Relaxed surfaces of YSc3Te4Rh4 (P-43m)

Miller indices refer to the conventional cell with roughly a = 6.3 Å. A slab's termination, or an adsorbate's site, needn't be the most stable one. Unless it was free, the lattice is the bulk crystal's, which may come from another functional.

A (110) slab (12 Rh, 9 Sc, 12 Te and 3 Y atoms), relaxed in r2SCAN+rVV10 with the first 12 atoms held:
36
Lattice="6.3137 0 0 0 8.9289 0 0 0 26.5081" pbc="T T F"
Sc 0 0 12.114
Te 3.157 0 12.114
Rh 4.702 2.185 12.114
Y 0 4.464 12.114
Te 3.157 4.464 12.114
Rh 4.702 6.744 12.114
Rh 1.612 0 14.3
Te 0 2.232 14.347
Sc 3.157 2.232 14.347
Te 0 6.697 14.347
Sc 3.157 6.697 14.347
Rh 1.612 4.464 14.394
Te 3.072 0 7.532
Te 3.01 4.464 7.469
Y 6.251 0 7.639
Sc 6.187 4.464 7.826
Rh 4.688 2.305 7.902
Rh 4.688 6.623 7.902
Rh 1.549 0 9.939
Te 0.031 2.21 9.9
Sc 3.162 2.232 9.863
Rh 1.563 4.464 9.858
Te 0.031 6.719 9.9
Sc 3.162 6.697 9.863
Te 3.195 0 16.548
Rh 4.648 2.271 16.539
Te 3.178 4.464 16.548
Rh 4.648 6.658 16.539
Sc 0.004 4.464 16.616
Y 0.024 0 16.652
Rh 1.57 4.464 18.563
Rh 1.683 0 18.662
Sc 3.076 2.245 18.654
Sc 3.076 6.683 18.654
Te 6.207 2.262 18.972
Te 6.207 6.667 18.972

A (110) slab (12 Rh, 9 Sc, 12 Te and 3 Y atoms), relaxed in r2SCAN+rVV10:
36
Lattice="6.3137 0 0 0 8.9289 0 0 0 28.6933" pbc="T T F"
Te 5.942 2.281 7.447
Rh 1.494 0.49 7.923
Sc 2.964 2.24 7.977
Y 0.05 4.409 9.761
Te 3.187 8.799 9.828
Te 3.17 4.486 9.865
Sc 6.312 0.057 9.96
Rh 4.676 2.166 9.997
Rh 4.773 6.681 10.124
Te 0.05 2.223 12.118
Sc 3.189 2.184 12.12
Te 0.116 6.641 12.109
Sc 3.249 6.648 12.133
Rh 1.661 8.901 12.08
Rh 1.629 4.419 12.151
Rh 4.761 2.242 14.347
Sc 0.051 4.423 14.347
Te 3.202 4.419 14.347
Rh 4.788 6.597 14.347
Y 0.063 8.891 14.347
Te 3.228 8.886 14.347
Rh 1.629 4.419 16.542
Te 0.05 2.223 16.576
Sc 3.189 2.184 16.573
Te 0.116 6.641 16.585
Sc 3.249 6.648 16.56
Rh 1.661 8.901 16.613
Rh 4.773 6.681 18.569
Sc 6.312 0.057 18.734
Rh 4.676 2.166 18.697
Te 3.17 4.486 18.828
Y 0.05 4.409 18.932
Te 3.187 8.799 18.865
Sc 2.964 2.24 20.717
Rh 1.494 0.49 20.77
Te 5.942 2.281 21.247

A (100) slab (8 Rh, 6 Sc, 8 Te and 2 Y atoms), relaxed in r2SCAN+rVV10 with the first 10 atoms held:
24
Lattice="6.3137 0 0 0 6.3137 0 0 0 27.9274" pbc="T T F"
Y 0 0 12.352
Te 3.157 0 12.352
Te 0 3.157 12.352
Sc 3.157 3.157 12.352
Rh 1.612 1.612 13.964
Rh 4.702 4.702 13.964
Te 0 0 15.509
Sc 3.157 0 15.509
Sc 0 3.157 15.509
Te 3.157 3.157 15.509
Rh 4.748 4.748 8.095
Te 0.142 0.142 9.09
Te 3.034 3.034 9.075
Sc 6.232 3.245 9.301
Sc 3.245 6.232 9.301
Rh 4.687 1.634 10.79
Rh 1.634 4.687 10.79
Rh 4.72 1.59 17.009
Rh 1.59 4.72 17.009
Sc 3.122 3.122 18.549
Y 0.022 0.022 18.694
Te 6.221 3.242 18.721
Te 3.242 6.221 18.721
Rh 1.711 1.711 19.83

A (210) slab (16 Rh, 12 Sc, 16 Te and 4 Y atoms), relaxed in r2SCAN+rVV10 with the first 14 atoms held:
48
Lattice="6.3137 0 0 0 14.1178 0 0 0 26.5348" pbc="T T F"
Rh 1.612 12.015 11.796
Rh 4.702 4.986 11.856
Te 0 0 12.547
Sc 3.157 0 12.547
Sc 0 7.059 12.547
Te 3.157 7.059 12.547
Rh 4.702 9.132 13.238
Rh 1.612 2.103 13.297
Te 0 4.235 13.958
Sc 3.157 4.235 13.958
Y 0 11.294 13.958
Te 3.157 11.294 13.958
Rh 1.612 6.368 14.62
Rh 4.702 13.457 14.679
Rh 1.437 13.729 7.999
Te 6.025 1.584 8.109
Te 3.059 8.432 8.229
Y 6.216 8.414 8.373
Sc 2.963 1.363 8.518
Rh 1.662 3.588 9.172
Rh 4.744 10.483 9.246
Te 6.26 5.674 9.648
Te 3.161 12.628 9.62
Sc 3.141 5.686 9.767
Sc 6.291 12.781 9.774
Rh 4.61 0.655 10.497
Rh 1.552 7.734 10.51
Y 0.016 2.804 11.065
Sc 3.182 9.855 11.117
Te 3.185 2.86 11.164
Te 0.055 9.886 11.15
Te 3.196 1.385 15.317
Te 0.023 8.425 15.342
Sc 0.018 1.436 15.392
Sc 3.161 8.5 15.382
Rh 4.661 3.504 16.003
Rh 1.563 10.568 16.064
Sc 3.161 12.638 16.742
Te 3.13 5.64 16.827
Y 0.016 5.615 16.882
Te 0.04 12.807 16.877
Rh 1.624 0.888 17.283
Rh 4.66 7.866 17.266
Sc 3.039 2.88 17.931
Sc 6.107 9.958 17.97
Te 6.165 2.787 18.294
Te 2.896 9.732 18.38
Rh 4.62 11.733 18.518

A (310) slab (24 Rh, 18 Sc, 24 Te and 6 Y atoms), relaxed in r2SCAN+rVV10 with the first 30 atoms held:
72
Lattice="6.3137 0 0 0 19.9656 0 0 0 27.2794" pbc="T T F"
Te 0 8.985 11.643
Sc 3.157 8.985 11.643
Rh 4.702 13.934 11.622
Te 0 18.967 11.643
Sc 3.157 18.967 11.643
Rh 4.702 4.035 11.664
Sc 0 5.99 12.641
Te 3.157 5.99 12.641
Rh 1.612 11.002 12.599
Y 0 15.972 12.641
Te 3.157 15.972 12.641
Rh 1.612 0.977 12.683
Te 0 2.995 13.64
Sc 3.157 2.995 13.64
Rh 4.702 7.944 13.619
Te 0 12.978 13.64
Sc 3.157 12.978 13.64
Rh 4.702 18.011 13.661
Sc 0 0 14.638
Te 3.157 0 14.638
Rh 1.612 5.012 14.596
Y 0 9.983 14.638
Te 3.157 9.983 14.638
Rh 1.612 14.953 14.68
Rh 4.702 1.955 15.615
Te 0 6.988 15.636
Sc 3.157 6.988 15.636
Te 0 16.971 15.636
Sc 3.157 16.971 15.636
Rh 4.702 12.021 15.657
Te 6.174 0.997 7.547
Sc 3.009 0.935 7.874
Rh 4.68 16.253 8.001
Te 2.948 18.074 8.537
Te 3.065 7.948 8.569
Y 6.224 7.916 8.683
Sc 6.157 17.989 8.72
Rh 1.712 2.971 8.78
Rh 1.604 13.09 8.986
Te 6.276 14.971 9.546
Te 6.283 5.005 9.565
Sc 3.158 5.039 9.694
Sc 3.112 14.983 9.706
Rh 4.584 19.951 9.717
Rh 4.744 9.838 9.825
Y 0.016 1.996 10.589
Te 3.228 11.918 10.583
Sc 0.049 12.014 10.645
Rh 1.569 17.017 10.636
Te 3.184 2.041 10.703
Rh 1.542 6.947 10.722
Rh 1.566 8.983 16.63
Te 3.193 13.952 16.582
Rh 1.557 18.934 16.571
Y 0.016 3.989 16.705
Te 3.192 4.013 16.702
Sc 0.015 13.996 16.659
Rh 4.644 6.192 17.449
Sc 3.097 0.975 17.532
Sc 3.164 10.911 17.596
Rh 4.673 15.96 17.554
Te 6.19 0.878 17.734
Te 0.041 11.082 17.746
Rh 1.695 2.646 18.358
Sc 6.112 8.124 18.454
Rh 1.626 13.203 18.471
Y 6.303 17.91 18.676
Te 3.121 17.988 18.686
Te 2.894 7.85 18.816
Rh 4.615 9.821 19.241
Sc 3.027 15.071 19.372
Te 6.171 14.955 19.732

A (310) slab (24 Rh, 18 Sc, 24 Te and 6 Y atoms), relaxed in r2SCAN+rVV10 with the first 24 atoms held:
72
Lattice="6.3137 0 0 0 19.9656 0 0 0 26.3442" pbc="T T F"
Rh 1.612 5.012 11.643
Sc 0 0 11.685
Te 3.157 0 11.685
Y 0 9.983 11.685
Te 3.157 9.983 11.685
Rh 1.612 14.953 11.727
Rh 4.702 1.955 12.662
Te 0 6.988 12.683
Sc 3.157 6.988 12.683
Rh 4.702 12.021 12.704
Te 0 16.971 12.683
Sc 3.157 16.971 12.683
Rh 1.612 18.988 13.64
Y 0 3.993 13.682
Te 3.157 3.993 13.682
Rh 1.612 8.963 13.724
Sc 0 13.976 13.682
Te 3.157 13.976 13.682
Te 0 0.998 14.68
Sc 3.157 0.998 14.68
Rh 4.702 6.032 14.701
Te 0 10.981 14.68
Sc 3.157 10.981 14.68
Rh 4.702 15.93 14.659
Te 3.044 2.026 7.613
Te 2.996 11.958 7.56
Y 6.207 1.956 7.739
Sc 6.169 11.868 7.902
Rh 1.732 17.3 7.975
Rh 1.541 7.207 8.055
Te 6.117 9.043 8.581
Te 6.206 19.039 8.616
Sc 3.017 8.996 8.768
Sc 3.112 19.035 8.779
Rh 4.75 3.895 8.902
Rh 4.729 13.71 8.852
Te 3.186 5.955 9.599
Te 3.231 15.932 9.617
Y 0.048 15.989 9.625
Sc 0.011 6.034 9.732
Rh 1.538 11.023 9.709
Rh 1.529 0.999 9.784
Te 0.039 3.008 10.705
Sc 3.176 2.975 10.664
Rh 4.65 7.942 10.708
Te 0.033 13.007 10.744
Sc 3.164 12.953 10.672
Rh 4.703 17.998 10.741
Te 3.184 7.959 15.625
Rh 1.566 12.973 15.619
Te 3.199 17.945 15.625
Rh 1.593 2.967 15.697
Sc 0.009 8.005 15.711
Y 0.026 17.981 15.75
Rh 4.6 0.055 16.616
Sc 3.201 4.951 16.645
Rh 4.636 9.95 16.593
Sc 3.19 14.941 16.635
Te 0.073 5.047 16.766
Te 0.063 15 16.76
Rh 1.622 7.164 17.497
Sc 6.192 1.995 17.591
Rh 1.732 17.117 17.585
Te 3.046 11.931 17.735
Y 6.264 11.925 17.737
Te 2.992 1.951 17.797
Rh 4.734 3.798 18.309
Rh 4.625 13.901 18.331
Sc 3.02 9.063 18.432
Sc 3.06 19.058 18.474
Te 6.142 8.904 18.763
Te 6.186 19.034 18.792

A (100) slab (12 Rh, 9 Sc, 12 Te and 3 Y atoms), relaxed in r2SCAN+rVV10 with the first 14 atoms held:
36
Lattice="6.3137 0 0 0 6.3137 0 0 0 34.241" pbc="T T F"
Rh 1.612 1.612 13.964
Rh 4.702 4.702 13.964
Te 0 0 15.509
Sc 3.157 0 15.509
Sc 0 3.157 15.509
Te 3.157 3.157 15.509
Rh 4.702 1.612 17.054
Rh 1.612 4.702 17.054
Y 0 0 18.666
Te 3.157 0 18.666
Te 0 3.157 18.666
Sc 3.157 3.157 18.666
Rh 1.612 1.612 20.277
Rh 4.702 4.702 20.277
Rh 4.753 4.753 8.095
Te 0.149 0.149 9.076
Te 3.035 3.035 9.066
Sc 6.233 3.25 9.309
Sc 3.25 6.233 9.309
Rh 4.685 1.64 10.79
Rh 1.64 4.685 10.79
Y 0 0 12.311
Sc 3.158 3.158 12.327
Te 3.159 0.001 12.38
Te 0.001 3.159 12.38
Sc 3.153 0.001 21.84
Sc 0.001 3.153 21.84
Te 3.157 3.157 21.8
Te 6.313 6.313 21.827
Rh 4.717 1.592 23.324
Rh 1.592 4.717 23.324
Sc 3.119 3.119 24.858
Y 0.018 0.018 25.008
Te 6.219 3.24 25.042
Te 3.24 6.219 25.042
Rh 1.708 1.708 26.148

A (210) slab (24 Rh, 18 Sc, 24 Te and 6 Y atoms), relaxed in r2SCAN+rVV10 with the first 26 atoms held:
72
Lattice="6.3137 0 0 0 14.1178 0 0 0 32.1819" pbc="T T F"
Rh 4.702 9.132 13.238
Rh 1.612 2.103 13.297
Te 0 4.235 13.958
Sc 3.157 4.235 13.958
Y 0 11.294 13.958
Te 3.157 11.294 13.958
Rh 1.612 6.368 14.62
Rh 4.702 13.457 14.679
Sc 0 1.412 15.37
Te 3.157 1.412 15.37
Te 0 8.471 15.37
Sc 3.157 8.471 15.37
Rh 4.702 3.485 16.061
Rh 1.612 10.573 16.121
Y 0 5.647 16.782
Te 3.157 5.647 16.782
Te 0 12.706 16.782
Sc 3.157 12.706 16.782
Rh 1.612 0.721 17.443
Rh 4.702 7.809 17.503
Te 0 2.824 18.194
Sc 3.157 2.824 18.194
Sc 0 9.882 18.194
Te 3.157 9.882 18.194
Rh 1.612 4.926 18.944
Rh 4.702 11.956 18.885
Rh 1.421 13.726 8.006
Te 6.014 1.586 8.114
Te 3.047 8.426 8.235
Y 6.205 8.409 8.374
Sc 2.951 1.36 8.522
Rh 1.644 3.582 9.177
Rh 4.735 10.479 9.246
Te 3.151 12.622 9.619
Te 6.242 5.67 9.655
Sc 3.12 5.682 9.778
Sc 6.282 12.778 9.78
Rh 4.601 0.649 10.503
Rh 1.539 7.726 10.521
Y 6.313 2.805 11.074
Sc 3.174 9.848 11.116
Te 0.046 9.881 11.15
Te 3.169 2.853 11.167
Rh 1.611 12.002 11.807
Rh 4.663 4.987 11.868
Sc 6.296 7.047 12.548
Sc 3.136 14.095 12.532
Te 6.31 0.005 12.554
Te 3.15 7.069 12.561
Te 3.156 -0.001 19.596
Y 6.305 0.014 19.634
Te 0.001 7.071 19.62
Sc 3.139 7.075 19.598
Rh 4.701 2.171 20.301
Rh 1.565 9.18 20.279
Te 3.193 4.214 20.966
Sc 0.012 4.269 21.038
Te 0.007 11.252 20.994
Sc 3.145 11.322 21.027
Rh 4.648 6.338 21.647
Rh 1.561 13.397 21.71
Sc 3.155 1.349 22.381
Te 0.032 1.522 22.529
Y 6.31 8.445 22.543
Te 3.114 8.469 22.476
Rh 1.616 3.717 22.929
Rh 4.64 10.697 22.916
Sc 3.025 5.709 23.578
Sc 6.094 12.789 23.617
Te 6.149 5.612 23.941
Te 2.883 12.56 24.03
Rh 4.604 0.447 24.159
